Relaxed structures: amorphous Fe56B30W14

A learned potential made each cell by melting and quenching, and DFT then relaxed it at 0 K.

A cell of the glass, with its volume free (30 B, 56 Fe and 14 W atoms), relaxed in r2SCAN:
100
Lattice="10.1499 0 0 0 10.1499 0 0 0 10.1499" pbc="T T T"
Fe 2.794 0.886 0.304
Fe 6.94 1.451 0.394
Fe 7.418 3.881 0.449
Fe 9.139 0.553 0.56
Fe 1.965 3.31 0.562
Fe 8.127 6.313 0.592
Fe 1.018 9.521 0.62
Fe 4.345 4.451 0.673
B 0.93 1.492 1.035
B 2.26 7.855 1.022
Fe 0.41 6.785 1.16
B 4.893 6.334 1.448
W 7.119 9.058 1.378
Fe 9.555 2.805 1.482
B 6.293 5.244 1.52
Fe 4.823 0.343 1.584
B 2.882 9.476 1.653
Fe 2.71 5.942 1.877
B 7.707 2.507 2.08
Fe 3.385 2.528 2.16
Fe 5.788 3.251 2.197
Fe 9.57 8.664 2.225
B 6.569 1.177 2.343
Fe 4.344 8.081 2.412
B 1.194 2.471 2.488
B 8.795 6.733 2.53
Fe 6.622 6.983 2.573
Fe 1.023 0.5 2.859
Fe 8.58 0.575 2.921
W 0.814 4.525 2.97
W 8.065 4.663 3.064
Fe 1.805 8.386 3.152
B 5.055 1.691 3.303
Fe 5.008 5.311 3.372
Fe 3.442 0.259 3.502
B 3.012 4.414 3.574
B 4.398 3.316 3.844
Fe 7.247 2.198 4.039
Fe 7.998 8.238 4.003
W 6.096 9.973 3.986
Fe 2.342 2.556 4.248
W 0.019 6.719 4.25
W 2.934 6.48 4.467
B 3.537 8.631 4.493
W 9.91 2.361 4.563
Fe 5.586 7.641 4.601
Fe 9.922 9.457 4.786
B 9.548 4.65 4.914
B 8.199 0.557 4.988
Fe 6.025 3.875 5.127
Fe 1.899 0.347 5.299
Fe 4.436 1.833 5.294
B 8.139 3.628 5.297
Fe 1.398 4.657 5.455
W 7.574 5.92 5.594
Fe 3.71 4.275 5.674
B 4.945 6.078 5.698
B 8.95 7.625 5.864
Fe 4.609 9.72 5.95
B 4.022 7.774 5.975
Fe 1.879 8.26 6.128
Fe 7.452 9.088 6.224
W 6.801 1.542 6.527
W 1.9 2.466 6.778
Fe 9.585 0.97 6.852
B 4.901 3.077 6.89
B 7.413 3.782 6.903
Fe 9.66 3.614 7.004
Fe 0.048 6.166 7.024
Fe 9.91 8.791 7.188
Fe 5.736 5.08 7.27
W 3.221 6.276 7.357
Fe 5.779 7.673 7.35
B 1.691 4.662 7.486
B 5.82 9.882 7.589
Fe 4.282 1.273 7.801
Fe 8.132 7.186 7.921
Fe 3.774 8.775 7.944
W 1.863 0.109 8.011
Fe 8.088 4.95 8.439
Fe 3.667 3.967 8.455
Fe 6.12 3.238 8.608
Fe 7.76 9.815 8.599
B 6.173 1.085 8.714
Fe 8.329 2.308 8.7
B 1.492 3.55 8.725
B 2.605 2.16 8.899
W 1.381 7.777 8.88
B 9.966 9.966 8.893
Fe 0.453 1.848 9.209
B 9.718 6.339 9.276
W 5.889 6.056 9.482
B 7.026 8.003 9.513
Fe 5.315 9.427 9.64
Fe 1.872 5.473 9.67
Fe 9.873 4.275 9.796
Fe 9.134 8.316 9.86
Fe 4.604 2.19 10.029
Fe 3.773 7.073 9.96
B 3.006 9.038 9.975

A cell of the glass, with its volume free (30 B, 56 Fe and 14 W atoms), relaxed in r2SCAN:
100
Lattice="10.1679 0 0 0 10.1679 0 0 0 10.1679" pbc="T T T"
W 4.633 7.177 0.026
Fe 2.834 5.355 0.052
Fe 2.544 1.217 0.224
B 0.678 0.105 0.303
Fe 2.092 8.746 0.358
Fe 0.309 6.65 0.503
B 7.94 9.036 0.466
Fe 8.685 0.94 0.672
B 7.028 4.707 0.733
Fe 1.493 3.62 0.847
B 3.742 3.565 0.782
W 9.073 3.734 0.779
Fe 6.036 8.74 1.343
Fe 6.643 2.587 1.351
Fe 7.923 6.957 1.433
Fe 9.788 8.742 1.527
Fe 5.068 5.25 1.585
Fe 0.435 1.678 1.725
Fe 4.887 0.944 1.915
W 2.492 6.85 2.017
B 2.955 4.512 2.093
Fe 3.817 9.056 2.104
Fe 2.802 2.277 2.307
Fe 1.632 9.938 2.323
B 4.881 7.232 2.35
Fe 7.644 9.971 2.623
Fe 7.37 4.522 2.796
Fe 10.126 6.205 2.941
Fe 4.731 3.484 3.012
Fe 8.69 2.385 3.051
Fe 0.694 3.819 3.202
B 0.676 8.309 3.35
B 3.168 0.511 3.377
B 8.957 8.108 3.435
Fe 6.42 1.872 3.709
Fe 5.575 5.799 3.809
Fe 9.868 10.166 3.793
Fe 6.437 8.095 3.894
Fe 2.746 5.335 4.04
B 2.694 3.375 4.125
B 1.675 7.123 4.15
Fe 1.404 1.582 4.187
Fe 3.856 7.513 4.169
B 8.85 4.286 4.272
Fe 4.813 9.867 4.299
Fe 8.177 6.29 4.376
B 8.239 0.973 4.535
B 6.716 0.188 4.816
Fe 3.886 1.886 4.75
B 4.274 4.02 4.931
W 2.121 9.354 4.977
B 1.258 3.325 5.245
W 6.526 3.863 5.19
Fe 8.229 9.122 5.204
Fe 9.541 2.55 5.325
Fe 0.373 5.259 5.271
Fe 10.161 7.806 5.335
B 5.548 1.266 5.645
B 4.097 8.596 5.883
Fe 4.76 5.717 6.008
W 2.481 6.808 6.231
Fe 7.397 1.731 6.346
Fe 2.723 4.195 6.252
B 9.037 6.319 6.301
W 6.909 6.845 6.52
Fe 9.962 0.17 6.555
Fe 1.988 1.818 6.74
Fe 8.442 4.369 6.659
W 6.124 9.432 6.735
Fe 3.917 0.397 6.756
W 4.827 2.95 7.152
Fe 0.59 3.692 7.212
B 1.101 8.505 7.169
B 2.897 8.806 7.245
B 8.18 8.827 7.302
B 9.006 2.363 7.434
B 6.313 4.698 7.558
Fe 0.287 6.501 7.643
Fe 4.598 7.704 7.656
B 8.64 7.279 7.774
B 1.935 5.24 7.915
B 5.852 1.045 8.118
Fe 3.917 5.42 8.087
Fe 8.096 0.458 8.26
B 3.379 1.436 8.391
B 5.816 6.25 8.439
Fe 1.778 10.114 8.387
B 9.168 3.768 8.599
Fe 2.685 3.341 8.824
Fe 2.232 7.324 8.776
W 7.202 2.802 8.882
Fe 6.936 8.076 9.045
W 0.161 1.908 9.144
W 7.92 5.596 9.057
W 9.702 8.743 9.063
W 4.289 9.64 9.23
Fe 0.553 4.823 9.301
Fe 5.357 4.451 9.589
Fe 4.787 2.077 9.796
Fe 6.509 0.412 10.136

A cell of the glass, with its volume free (30 B, 56 Fe and 14 W atoms), relaxed in r2SCAN:
100
Lattice="10.1522 0 0 0 10.1522 0 0 0 10.1522" pbc="T T T"
Fe 7.79 2.757 0.01
Fe 6.744 9.018 0.182
B 6.673 0.979 0.416
Fe 1.752 4.389 0.354
Fe 4.332 4.434 0.414
Fe 5.66 6.758 0.432
B 4.532 8.637 0.399
Fe 8.222 6.594 0.481
Fe 10.114 2.657 0.626
B 1.227 8.32 0.7
W 3.043 6.92 0.937
B 8.677 4.507 1.009
Fe 0.657 0.323 1.139
Fe 9.301 8.573 1.229
Fe 0.266 6.277 1.437
B 4.095 1.67 1.497
Fe 6.508 4.736 1.497
Fe 5.986 2.359 1.772
W 3.012 9.798 1.794
B 3.093 4.775 1.912
B 4.799 8.051 1.982
W 8.192 0.629 2.075
Fe 5.641 10.068 2.176
W 2.145 2.574 2.262
Fe 6.922 7.736 2.302
Fe 8.226 3.088 2.518
B 10.054 1.94 2.655
Fe 0.245 4.2 2.686
Fe 8.361 5.473 2.9
Fe 4.809 6.047 2.869
Fe 4.423 3.711 3.046
B 3.422 7.672 3.003
W 1.194 8.171 3.077
Fe 2.249 5.588 3.478
B 9.516 9.519 3.485
Fe 4.192 1.435 3.586
B 0.142 6.049 3.695
Fe 8.835 7.572 3.738
B 5.298 8.088 3.705
W 1.34 0.555 3.909
Fe 6.601 1.805 4.119
B 0.578 2.716 4.098
Fe 6.464 4.235 4.054
Fe 3.784 9.387 4.178
Fe 7.175 9.372 4.307
Fe 2.702 3.096 4.64
Fe 6.502 6.625 4.578
W 8.955 1.172 4.792
Fe 8.862 3.648 4.815
Fe 3.503 7.234 4.976
B 5.195 0.497 5.174
B 1.931 8.945 5.192
Fe 1.168 6.874 5.369
Fe 1.004 4.539 5.503
Fe 8.9 5.936 5.478
W 4.312 5.024 5.65
Fe 3.169 0.788 5.796
W 9.768 8.862 5.8
B 6.74 0.671 5.942
B 7.746 7.769 5.898
Fe 5.531 8.669 5.914
Fe 0.946 2.144 6.019
W 5.015 2.609 6.214
B 1.264 0.075 6.325
Fe 7.059 4.331 6.353
B 2.764 2.691 6.699
B 4.351 7.19 6.886
Fe 6.343 6.613 7.001
Fe 2.777 8.648 7.075
Fe 9.26 3.87 7.197
B 0.459 5.675 7.305
Fe 2.554 6.205 7.275
B 0.8 7.445 7.338
Fe 9.712 0.933 7.364
Fe 5.032 0.397 7.469
Fe 7.518 1.952 7.459
Fe 7.559 9.362 7.476
B 5.397 4.395 7.588
W 8.784 6.847 7.842
Fe 2.295 0.858 7.992
Fe 3.407 3.832 8.209
Fe 1.112 2.902 8.275
B 1.501 4.839 8.441
Fe 5.08 8.407 8.51
Fe 4.633 6.033 8.554
W 0.29 9.091 8.711
B 9.291 2.384 8.813
B 6.544 0.517 8.893
W 7.041 4.914 9.047
B 6.93 7.334 8.997
W 5.463 2.638 9.105
B 0.496 1.169 9.313
B 2.849 5.564 9.263
Fe 1.069 6.713 9.313
Fe 9.668 4.712 9.372
B 8.419 8.408 9.381
Fe 2.741 9.181 9.473
Fe 8.572 0.472 9.649
Fe 4.69 0.474 9.988
Fe 2.627 1.891 10.053

A cell of the glass, with its volume free (30 B, 56 Fe and 14 W atoms), relaxed in r2SCAN:
100
Lattice="10.1421 0 0 0 10.1421 0 0 0 10.1421" pbc="T T T"
B 2.046 3.988 0.024
Fe 4.167 4.708 0.064
W 3.416 2.153 0.17
Fe 9.555 8.501 0.273
B 5.511 3.124 0.482
Fe 7.546 0.321 0.618
B 8.338 4.724 0.595
Fe 3.238 7.662 0.638
Fe 7.579 2.721 0.659
Fe 0.229 4.38 0.887
Fe 3.741 9.954 1.111
Fe 0.931 6.868 1.328
W 9.836 0.775 1.356
B 1.93 0.881 1.372
Fe 6.456 4.898 1.498
B 6.623 6.944 1.502
Fe 5.604 8.7 1.459
Fe 5.519 1.363 1.674
Fe 2.45 5.079 1.76
Fe 8.753 6.296 1.964
Fe 1.577 2.779 2.064
Fe 7.903 8.619 2.118
Fe 4.613 6.357 2.158
Fe 1.633 9.06 2.222
B 6.543 2.939 2.45
Fe 8.611 3.708 2.543
B 2.656 7.042 2.486
B 9.846 8.2 2.47
W 4.306 3.515 2.577
B 6.602 10.12 2.603
B 1.167 0.794 2.999
Fe 7.942 1.42 3.067
B 4.878 10.075 3.075
Fe 3.185 1.255 3.266
Fe 0.503 4.765 3.334
Fe 6.613 6.613 3.526
Fe 3.739 8.412 3.533
Fe 1.017 7.114 3.732
B 5.035 5.175 3.771
B 8.433 5.371 3.818
B 2.343 3.447 3.928
Fe 9.592 9.777 3.965
Fe 3.042 5.657 4.069
Fe 5.805 1.602 4.164
Fe 0.189 2.192 4.15
Fe 6.674 4.075 4.156
Fe 8.721 7.471 4.244
Fe 6.32 8.952 4.266
Fe 1.733 9.604 4.662
B 9.742 5.861 5.018
Fe 8.852 3.897 5.197
Fe 4.106 0.143 5.35
W 4.133 3.495 5.398
B 7.488 5.732 5.438
Fe 5.186 6.156 5.531
B 6.829 7.405 5.525
Fe 2.047 1.837 5.712
W 1.257 4.479 5.698
B 6.421 0.009 5.847
W 8.137 1.459 5.781
B 10.131 0.503 5.941
Fe 3.007 7.523 5.906
Fe 0.532 7.639 5.889
B 3.197 5.375 6.245
W 8.35 8.78 6.42
Fe 6.507 4.094 6.562
Fe 5.599 1.505 6.809
B 3.6 1.893 7.013
Fe 1.596 9.929 7.004
W 5.428 8.606 7.101
W 0.137 2.489 7.228
B 8.272 3.428 7.171
W 9.19 5.551 7.211
B 7.073 0.178 7.546
Fe 6.968 6.643 7.48
Fe 1.751 6.146 7.716
Fe 4.537 5.728 7.754
W 2.676 3.746 7.967
Fe 3.76 0.192 8.144
Fe 0.483 8.092 8.096
B 2.184 1.532 8.179
Fe 3.214 8.026 8.325
W 9.289 0.115 8.434
Fe 7.397 2.054 8.378
Fe 4.976 3.013 8.374
B 8.696 7.657 8.392
B 0.772 4.429 8.817
Fe 9.044 3.818 9.065
W 6.673 4.553 9.075
Fe 7.035 8.787 9.097
B 3.155 6.182 9.283
Fe 5.622 0.702 9.422
Fe 10.006 6.194 9.516
B 4.781 8.901 9.52
B 1.654 7.282 9.558
W 1.648 9.797 9.645
B 9.003 1.88 9.695
Fe 0.901 2.242 9.725
Fe 5.336 6.872 9.771
Fe 7.729 6.649 9.933
